Relaxed surfaces of C6Si6N22Zr21 (P-3m1)

Miller indices refer to the conventional cell with roughly a = 3.2 Å, c = 72.9 Å. A slab's termination, or an adsorbate's site, needn't be the most stable one. Unless it was free, the lattice is the bulk crystal's, which may come from another functional.

A (0001) slab (12 C, 44 N, 12 Si and 42 Zr atoms), relaxed in r2SCAN with the first 96 atoms held:
110
Lattice="3.1919 0 0 0 5.5285 0 0 0 87.939" pbc="T T F"
Zr 0 1.843 12.922
Zr 1.596 4.607 12.922
N 1.596 0.921 14.347
N 0 3.686 14.347
Zr 0 0 15.633
Zr 1.596 2.764 15.633
N 0 1.843 16.919
N 1.596 4.607 16.919
Zr 1.596 0.921 18.344
Zr 0 3.686 18.344
N 0 1.843 19.768
N 1.596 4.607 19.768
Zr 0 0 21.054
Zr 1.596 2.764 21.054
N 1.596 0.921 22.34
N 0 3.686 22.34
Zr 0 1.843 23.765
Zr 1.596 4.607 23.765
N 1.596 0.921 25.19
N 0 3.686 25.19
Zr 0 0 26.474
Zr 1.596 2.764 26.474
N 0 1.843 27.762
N 1.596 4.607 27.762
Zr 1.596 0.921 29.187
Zr 0 3.686 29.187
N 0 1.843 30.611
N 1.596 4.607 30.611
Zr 0 0 31.896
Zr 1.596 2.764 31.896
N 1.596 0.921 33.182
N 0 3.686 33.182
Zr 0 1.843 34.609
Zr 1.596 4.607 34.609
N 1.596 0.921 36.034
N 0 3.686 36.034
Zr 0 0 37.317
Zr 1.596 2.764 37.317
N 0 1.843 38.596
N 1.596 4.607 38.596
Zr 1.596 0.921 40.034
Zr 0 3.686 40.034
N 0 1.843 41.448
N 1.596 4.607 41.448
Zr 0 0 42.731
Zr 1.596 2.764 42.731
N 1.596 0.921 43.903
N 0 3.686 43.903
Si 1.596 0.921 45.65
Si 0 3.686 45.65
C 0 1.843 46.249
C 1.596 4.607 46.249
Si 0 1.843 48.147
Si 1.596 4.607 48.147
C 1.596 0.921 48.761
C 0 3.686 48.761
Si 1.596 0.921 50.651
Si 0 3.686 50.651
C 0 0 51.284
C 1.596 2.764 51.284
C 0 0 52.921
C 1.596 2.764 52.921
Si 0 1.843 53.554
Si 1.596 4.607 53.554
C 0 1.843 55.443
C 1.596 4.607 55.443
Si 1.596 0.921 56.058
Si 0 3.686 56.058
C 1.596 0.921 57.956
C 0 3.686 57.956
Si 0 1.843 58.554
Si 1.596 4.607 58.554
N 0 1.843 60.301
N 1.596 4.607 60.301
Zr 0 0 61.473
Zr 1.596 2.764 61.473
N 1.596 0.921 62.756
N 0 3.686 62.756
Zr 0 1.843 64.17
Zr 1.596 4.607 64.17
N 1.596 0.921 65.608
N 0 3.686 65.608
Zr 0 0 66.887
Zr 1.596 2.764 66.887
N 0 1.843 68.171
N 1.596 4.607 68.171
Zr 1.596 0.921 69.595
Zr 0 3.686 69.595
N 0 1.843 71.023
N 1.596 4.607 71.023
Zr 0 0 72.308
Zr 1.596 2.764 72.308
N 1.596 0.921 73.593
N 0 3.686 73.593
Zr 0 1.843 75.017
Zr 1.596 4.607 75.017
Zr 1.596 0.664 7.759
N 0 1.698 8.872
N 1.596 4.656 9.013
Zr 1.596 2.73 10.085
Zr 0 5.465 10.346
N 1.596 0.935 11.52
N 0 3.62 11.499
N 1.596 0.856 76.44
N 0 3.699 76.419
Zr 1.596 2.702 77.595
Zr 0 5.496 77.855
N 0 1.892 78.927
N 1.596 4.464 79.069
Zr 0 3.431 80.18

A (0001) slab (6 C, 22 N, 6 Si and 21 Zr atoms), relaxed in r2SCAN:
55
Lattice="3.1919 0 0 -1.5959 2.7643 0 0 0 86.3018" pbc="T T F"
C 0 0 7.722
Si 0 1.843 8.054
C 0 1.843 10.046
Si 1.596 0.921 10.619
C 1.596 0.921 12.537
Si 0 1.843 13.119
N 0 1.843 14.878
Zr 0 0 16.038
N 1.596 0.921 17.332
Zr 0 1.843 18.746
N 1.596 0.921 20.182
Zr 0 0 21.458
N 0 1.843 22.745
Zr 1.596 0.921 24.17
N 0 1.843 25.597
Zr 0 0 26.882
N 1.596 0.921 28.168
Zr 0 1.843 29.593
N 1.596 0.921 31.018
Zr 0 0 32.305
N 0 1.843 33.591
Zr 1.596 0.921 35.016
N 0 1.843 36.441
Zr 0 0 37.728
N 1.596 0.921 39.014
Zr 0 1.843 40.439
N 1.596 0.921 41.865
Zr 0 0 43.151
N 0 1.843 44.437
Zr 1.596 0.921 45.862
N 0 1.843 47.288
Zr 0 0 48.574
N 1.596 0.921 49.861
Zr 0 1.843 51.286
N 1.596 0.921 52.711
Zr 0 0 53.997
N 0 1.843 55.283
Zr 1.596 0.921 56.709
N 0 1.843 58.134
Zr 0 0 59.42
N 1.596 0.921 60.705
Zr 0 1.843 62.132
N 1.596 0.921 63.557
Zr 0 0 64.844
N 0 1.843 66.12
Zr 1.596 0.921 67.556
N 0 1.843 68.97
Zr 0 0 70.264
N 1.596 0.921 71.424
Si 1.596 0.921 73.183
C 0 1.843 73.765
Si 0 1.843 75.683
C 1.596 0.921 76.256
Si 1.596 0.921 78.248
C 0 0 78.58
